Relaxed crystal structures

Fe3Sn2Sb (P6/mmm), relaxed in PBE:
{"group": "P6/mmm", "cell": {"a": 5.314, "c": 4.484}, "sites": [["Fe", "3f", 0.5, 0, 0], ["Sb", "1a", 0, 0, 0], ["Sn", "2d", "1/3", "2/3", 0.5]]}

Fe7SnN2 (P4/mmm), relaxed in PBE:
{"group": "P4/mmm", "cell": {"a": 3.838, "c": 7.496}, "sites": [["Fe", "1a", 0, 0, 0], ["Sn", "1b", 0, 0, 0.5], ["Fe", "1c", 0.5, 0.5, 0], ["Fe", "1d", 0.5, 0.5, 0.5], ["Fe", "4i", 0, 0.5, 0.2304], ["N", "2h", 0.5, 0.5, 0.2451]]}

Fe6Co3Sn7 (R-3m), relaxed in PBE:
{"group": "R-3m", "cell": {"a": 5.309, "c": 32.54}, "sites": [["Fe", "18h", 0.4941, 0.5059, 0.1341], ["Co", "9e", 0.5, 0, 0], ["Sn", "3a", 0, 0, 0], ["Sn", "6c", 0, 0, 0.1297], ["Sn", "6c", 0, 0, 0.3972], ["Sn", "6c", 0, 0, 0.2682]]}
